Relaxed structures: P63/mmc SrIn2P2(0001) on R3c BaB2O4(11-20)

6 cells of SrIn2P2(0001) on 1 of BaB2O4(11-20), with [1-210] along [1-10-1]; the film is strained by +1.7% and +1.0% in the plane and −0.8% along its normal. The learned potential PET-MAD placed the film on the substrate, for up to three pairs of terminations. DFT then relaxed up to 6 Å on each side of the interface, with the rest of the substrate held and the rest of the film rigid, and the same atoms of each slab alone.

The interface (36 B, 18 Ba, 36 In, 72 O, 36 P and 18 Sr atoms), relaxed in r2SCAN+rVV10:
216
Lattice="8.3411 0 0 -2.1514 10.797 0 0 0 57.6" pbc="T T F"
O 5.578 8.431 7.032
O -0.618 10.647 7.421
Ba -0.636 7.103 7.465
O 5.524 5.43 7.734
Ba 6.506 3.115 7.765
O 4.082 2.242 8.098
Ba 1.855 10.385 8.074
O 2.054 3.553 8.281
O 3.407 6.454 8.343
B 5.395 8.79 8.255
B 1.131 0.348 8.552
O 0.046 4.83 8.58
B 4.643 5.866 8.619
O 0.004 1.175 8.786
B 3.18 2.916 8.798
O 4.317 9.533 8.78
O 1.543 7.83 8.989
B 1.162 4.283 9.057
B 2.643 7.137 9.281
O 6.329 8.364 9.272
O 1.932 0.086 9.721
B -0.314 1.725 10.04
O 4.955 5.728 10.004
B 4.137 9.82 10.141
O 6.964 2.502 10.207
O 3.327 3.002 10.202
O 1.417 4.383 10.45
O 3.006 10.383 10.545
O 3.107 7.092 10.631
B 6.253 8.663 10.626
B 1.716 0.645 10.976
B 4.254 6.38 11.038
O 5.174 9.483 11.017
O 0.563 1.449 11.086
B 2.45 3.671 11.076
Ba -1.052 5.355 11.423
O -1.251 8.177 11.524
Ba 1.279 8.723 11.922
O 2.494 0.447 12.019
Ba 4.973 1.824 11.976
O 4.707 6.327 12.28
O 2.626 3.584 12.387
O 6.796 3.584 13.249
O 0.537 6.327 13.356
Ba 0.788 1.935 13.668
Ba 5.424 8.841 13.718
O 6.514 0.51 13.843
Ba 3.068 5.41 14.202
O 2.936 8.188 14.171
B 6.616 3.793 14.539
B 0.094 6.498 14.587
O 0.98 9.452 14.596
O 4.527 1.534 14.652
B 5.756 0.861 14.864
O -1.105 7.154 14.909
B 2.125 8.758 15.042
O -1.125 10.516 15.029
O 5.51 4.464 15.073
B 0.003 9.975 15.449
O 2.614 2.745 15.465
O 7.547 3.296 15.475
B 3.706 2.036 15.675
O 0.848 6.035 15.695
O 6.094 0.636 16.208
B 6.801 7.435 16.229
O 5.709 8.144 16.438
O 2.301 8.695 16.428
B 5.249 4.576 16.454
O 0.264 9.862 16.83
B 7.371 3.36 16.861
O 4.121 5.117 16.874
O 4.141 1.756 16.994
B 0.51 6.259 17.039
B 5.34 1.099 17.316
O 6.227 4.053 17.307
O -0.719 6.933 17.251
B 1.369 9.191 17.364
Ba 8.315 0.011 17.701
O -0.159 2.789 17.732
O 1.267 5.908 18.061
Ba 2.329 3.443 18.185
Ba 3.882 7.334 18.235
O 5.783 0.929 18.547
O 1.55 8.982 18.654
O 5.72 8.982 19.516
O 1.612 0.929 19.623
Ba 6.511 3.481 19.908
Ba -0.293 7.345 19.924
O 5.502 5.906 20.119
Ba 4.147 0.041 20.444
O 4.039 2.782 20.364
B 5.536 9.185 20.802
B 1.125 1.096 20.86
O 2.221 4.185 20.899
O 3.565 7.024 20.889
O 0.042 1.956 21.119
B 4.709 6.233 21.119
B 3.261 3.323 21.28
O 4.543 10.015 21.314
O 0.099 5.171 21.363
O 1.619 8.176 21.627
O 6.357 8.537 21.724
B 1.195 4.557 21.769
B 2.687 7.441 21.886
O 1.658 0.484 22.047
B 7.738 2.092 22.37
O 6.696 2.9 22.511
O 4.912 5.852 22.452
O 3.369 3.043 22.643
B 4.203 9.996 22.685
O 3.058 10.593 23.01
O 1.378 4.24 23.139
B 6.179 8.602 23.124
O 3.023 7.084 23.21
B 1.061 0.623 23.348
O -0.124 1.335 23.421
B 4.188 6.394 23.546
B 2.488 3.551 23.623
O 5.05 9.314 23.552
Ba 7.247 5.395 23.77
O -1.297 7.978 23.891
Ba 1.128 8.946 24.081
O 1.606 0.097 24.446
Ba 5.134 1.944 24.398
O 4.686 6.192 24.755
O 2.797 3.304 24.884
In 7.43 3.238 26.537
In 1.032 6.554 26.486
In 3.172 10.192 26.543
In -1.176 10.532 26.626
In 4.974 6.791 26.796
In 2.906 3.287 27.013
P -1.19 8.04 27.523
P 3.077 0.807 27.701
P 7.277 0.808 27.754
P 5.113 4.383 27.761
P 2.968 7.919 27.899
P 0.91 4.404 28.063
Sr 5.164 1.979 29.682
Sr 7.164 5.625 29.729
Sr 0.897 9.183 29.666
Sr 5.077 9.201 29.718
Sr 0.948 1.968 29.795
Sr 3.021 5.597 29.827
P 3.036 3.194 31.668
P 7.207 3.194 31.668
P 0.929 6.793 31.668
P 5.099 6.793 31.668
P -1.178 10.393 31.668
P 2.992 10.393 31.668
In 3.053 0.793 32.782
In 7.224 0.793 32.782
In 0.946 4.392 32.782
In 5.116 4.392 32.782
In -1.161 7.991 32.782
In 3.009 7.991 32.782
In 3.053 0.797 35.564
In 7.224 0.797 35.564
In 0.946 4.396 35.564
In 5.117 4.396 35.564
In -1.161 7.995 35.564
In 3.009 7.995 35.564
P 3.036 3.2 36.679
P 7.206 3.2 36.679
P 0.929 6.799 36.679
P 5.099 6.799 36.679
P -1.179 10.398 36.679
P 2.992 10.398 36.679
Sr 0.957 2.003 38.603
Sr 5.127 2.003 38.603
Sr 3.02 5.602 38.603
Sr 7.19 5.602 38.603
Sr 0.912 9.201 38.603
Sr 5.083 9.201 38.603
P 3.047 0.802 40.53
P 7.218 0.802 40.53
P 0.94 4.401 40.53
P 5.11 4.401 40.53
P -1.167 8 40.53
P 3.003 8 40.53
In 3.03 3.203 41.646
In 7.201 3.203 41.646
In 0.923 6.802 41.646
In 5.093 6.802 41.646
In -1.185 10.401 41.646
In 2.986 10.401 41.646
In 3.03 3.199 44.428
In 7.201 3.199 44.428
In 0.923 6.798 44.428
In 5.093 6.798 44.428
In -1.185 10.397 44.428
In 2.986 10.397 44.428
P 3.047 0.796 45.544
P 7.218 0.796 45.544
P 0.94 4.395 45.544
P 5.111 4.395 45.544
P -1.167 7.994 45.544
P 3.003 7.994 45.544
Sr 0.96 1.995 47.499
Sr 5.131 1.995 47.499
Sr 3.023 5.594 47.499
Sr 7.194 5.594 47.499
Sr 0.916 9.193 47.499
Sr 5.087 9.193 47.499
P 3.039 3.192 49.412
P 7.209 3.192 49.412
P 0.931 6.791 49.412
P 5.102 6.791 49.412
P -1.176 10.39 49.412
P 2.995 10.39 49.412
In 3.055 0.788 50.603
In 7.226 0.788 50.603
In 0.948 4.387 50.603
In 5.118 4.387 50.603
In -1.16 7.986 50.603
In 3.011 7.986 50.603

The strained slab of P63/mmc SrIn2P2(0001) alone (36 In, 36 P and 18 Sr atoms), relaxed in r2SCAN+rVV10:
90
Lattice="8.3411 0 0 -2.1514 10.797 0 0 0 38.4" pbc="T T F"
In 7.066 3.079 6.934
In 3.157 10.306 6.946
In 4.992 6.711 6.955
In 3.039 3.264 8.045
In 1.023 6.843 8.037
In -1.162 10.431 8.032
P 3.155 0.792 8.518
P 0.834 4.374 8.508
P -1.187 7.953 8.523
P 5.148 4.38 8.649
P 7.244 0.774 8.655
P 3.068 8.023 8.672
Sr 5.22 1.959 10.538
Sr 7.146 5.569 10.546
Sr 0.929 2.027 10.623
Sr 3.1 5.625 10.621
Sr 0.991 9.23 10.62
Sr 5.066 9.163 10.557
P 3.064 3.197 12.515
P 7.235 3.197 12.515
P 0.957 6.796 12.515
P 5.127 6.796 12.515
P -1.15 10.395 12.515
P 3.02 10.395 12.515
In 3.081 0.795 13.629
In 7.252 0.795 13.629
In 0.974 4.394 13.629
In 5.144 4.394 13.629
In -1.134 7.993 13.629
In 3.037 7.993 13.629
In 3.081 0.799 16.411
In 7.252 0.799 16.411
In 0.974 4.398 16.411
In 5.145 4.398 16.411
In -1.133 7.997 16.411
In 3.037 7.997 16.411
P 3.064 3.202 17.526
P 7.234 3.202 17.526
P 0.956 6.801 17.526
P 5.127 6.801 17.526
P -1.151 10.4 17.526
P 3.02 10.4 17.526
Sr 0.984 2.005 19.451
Sr 5.155 2.005 19.451
Sr 3.048 5.604 19.451
Sr 7.218 5.604 19.451
Sr 0.94 9.203 19.451
Sr 5.111 9.203 19.451
P 3.075 0.804 21.378
P 7.246 0.804 21.378
P 0.968 4.403 21.378
P 5.138 4.403 21.378
P -1.14 8.002 21.378
P 3.031 8.002 21.378
In 3.058 3.205 22.493
In 7.229 3.205 22.493
In 0.951 6.804 22.493
In 5.121 6.804 22.493
In -1.157 10.403 22.493
In 3.014 10.403 22.493
In 3.058 3.201 25.276
In 7.228 3.201 25.276
In 0.951 6.8 25.276
In 5.121 6.8 25.276
In -1.157 10.399 25.276
In 3.014 10.399 25.276
P 3.075 0.799 26.391
P 7.246 0.799 26.391
P 0.968 4.398 26.391
P 5.139 4.398 26.391
P -1.139 7.997 26.391
P 3.031 7.997 26.391
Sr 0.988 1.997 28.346
Sr 5.159 1.997 28.346
Sr 3.051 5.596 28.346
Sr 7.222 5.596 28.346
Sr 0.944 9.195 28.346
Sr 5.114 9.195 28.346
P 3.067 3.194 30.259
P 7.237 3.194 30.259
P 0.959 6.793 30.259
P 5.13 6.793 30.259
P -1.148 10.392 30.259
P 3.023 10.392 30.259
In 3.083 0.79 31.45
In 7.253 0.79 31.45
In 0.976 4.389 31.45
In 5.146 4.389 31.45
In -1.132 7.988 31.45
In 3.039 7.988 31.45
